Relaxed structures: P42/mnm IrO2(101) on Pm-3m PrHg(111)

2 cells of IrO2(101) on 2 of PrHg(111), with [10-1] along [10-1]; the film is strained by +4.8% and −1.2% in the plane and −1.4% along its normal. The learned potential PET-MAD placed the film on the substrate, for up to three pairs of terminations. DFT then relaxed up to 6 Å on each side of the interface, with the rest of the substrate held and the rest of the film rigid, and the same atoms of each slab alone.

The interface (12 Hg, 20 Ir, 40 O and 12 Pr atoms), relaxed in r2SCAN+rVV10:
84
Lattice="5.4096 0 0 0 9.3696 0 0 0 38.4" pbc="T T F"
Hg 5.403 3.113 6.745
Hg 2.698 7.798 6.745
Pr 2.698 1.552 7.629
Pr 5.403 6.237 7.629
Hg 2.699 4.677 8.694
Hg 5.403 9.361 8.694
Pr 5.404 3.119 9.944
Pr 2.699 7.804 9.944
Hg 2.703 1.562 11.002
Hg 5.407 6.247 11.002
Pr 0 0 12.197
Pr 2.705 4.685 12.197
Hg 0 3.123 13.301
Hg 2.705 7.808 13.301
Pr 2.712 1.537 14.18
Pr 5.394 6.261 14.473
Hg 5.361 0.111 15.548
Hg 2.724 4.676 15.543
Hg 2.267 1.624 17.028
Pr 5.019 3.068 17.494
Hg 0.467 5.927 17.554
Pr 3.08 7.818 17.657
O 2.752 0.324 18.865
O 4.799 7.523 19.247
O 1.07 2.465 19.523
O 3.809 2.546 19.487
Pr 5.247 0.422 19.738
Ir 1.448 7.247 19.717
Pr 2.463 4.558 19.778
Ir 5.173 3.74 20.488
Ir 2.474 1.25 20.599
Ir 3.727 7.267 20.975
O 4.032 5.211 21.359
O 1.306 9.098 21.373
O 3.809 0.048 21.471
O 1.218 4.46 21.62
O 5.235 2.456 22.44
O 2.511 2.051 22.456
O 2.639 6.878 22.555
O 5.234 7.216 22.564
Ir 1.386 8.176 23.249
Ir 4.082 1.116 23.266
Ir 1.364 3.413 23.271
Ir 4.124 5.785 23.33
O 0.249 0.207 24.042
O 2.984 4.321 24.029
O 0.286 4.839 24.075
O 2.963 9.069 24.067
O 4.337 2.015 25.022
O 1.624 2.517 25.041
O 1.591 7.245 25.029
O 4.294 6.626 25.097
Ir 0.523 1.091 25.807
Ir 3.227 3.435 25.807
Ir 0.523 5.776 25.807
Ir 3.227 8.12 25.807
O 2.13 0.188 26.584
O 4.829 4.332 26.582
O 2.13 4.872 26.584
O 4.829 9.017 26.582
O 0.747 1.956 27.59
O 3.451 2.567 27.592
O 0.747 6.641 27.59
O 3.451 7.252 27.592
Ir 2.391 1.109 28.36
Ir 5.096 3.413 28.36
Ir 2.391 5.794 28.36
Ir 5.096 8.098 28.36
O 4.052 0.248 29.069
O 1.348 4.272 29.069
O 4.052 4.933 29.069
O 1.348 8.957 29.069
O 2.671 1.973 30.145
O 5.375 2.549 30.148
O 2.671 6.658 30.145
O 5.375 7.234 30.148
Ir 4.357 0.973 30.851
Ir 1.651 3.55 30.852
Ir 4.357 5.658 30.851
Ir 1.651 8.235 30.852
O 0.503 0.207 31.604
O 3.205 4.326 31.603
O 0.503 4.892 31.604
O 3.205 9.011 31.603

The strained slab of P42/mnm IrO2(101) alone (20 Ir and 40 O atoms), relaxed in r2SCAN+rVV10:
60
Lattice="5.4096 0 0 0 9.3696 0 0 0 25.6" pbc="T T F"
O 0.547 1.989 7.061
O 3.251 2.518 7.061
O 0.546 6.674 7.06
O 3.251 7.202 7.06
Ir 2.083 1.19 7.782
Ir 4.788 3.316 7.781
Ir 2.083 5.875 7.781
Ir 4.787 8 7.781
O 3.749 0.186 8.475
O 1.044 4.32 8.475
O 3.748 4.871 8.475
O 1.043 9.005 8.475
O 2.403 1.935 9.565
O 5.108 2.571 9.565
O 2.403 6.62 9.564
O 5.108 7.256 9.564
Ir 4.04 1.06 10.263
Ir 1.335 3.446 10.263
Ir 4.04 5.745 10.262
Ir 1.335 8.13 10.262
O 0.268 0.212 11.029
O 2.972 4.294 11.029
O 0.267 4.897 11.029
O 2.972 8.978 11.029
O 4.287 1.957 12.046
O 1.582 2.548 12.045
O 4.287 6.642 12.045
O 1.582 7.233 12.045
Ir 0.506 1.081 12.797
Ir 3.211 3.424 12.797
Ir 0.506 5.766 12.797
Ir 3.211 8.109 12.797
O 2.114 0.177 13.574
O 4.813 4.322 13.572
O 2.114 4.862 13.574
O 4.813 9.006 13.572
O 0.731 1.946 14.581
O 3.435 2.557 14.582
O 0.731 6.63 14.581
O 3.435 7.242 14.582
Ir 2.375 1.099 15.35
Ir 5.08 3.403 15.35
Ir 2.375 5.783 15.35
Ir 5.08 8.088 15.35
O 4.035 0.238 16.06
O 1.332 4.262 16.059
O 4.035 4.923 16.06
O 1.332 8.947 16.059
O 2.654 1.963 17.135
O 5.359 2.538 17.138
O 2.654 6.648 17.135
O 5.359 7.223 17.138
Ir 4.341 0.963 17.841
Ir 1.635 3.539 17.843
Ir 4.341 5.647 17.841
Ir 1.635 8.224 17.843
O 0.487 0.197 18.594
O 3.189 4.316 18.594
O 0.487 4.882 18.594
O 3.189 9.001 18.594
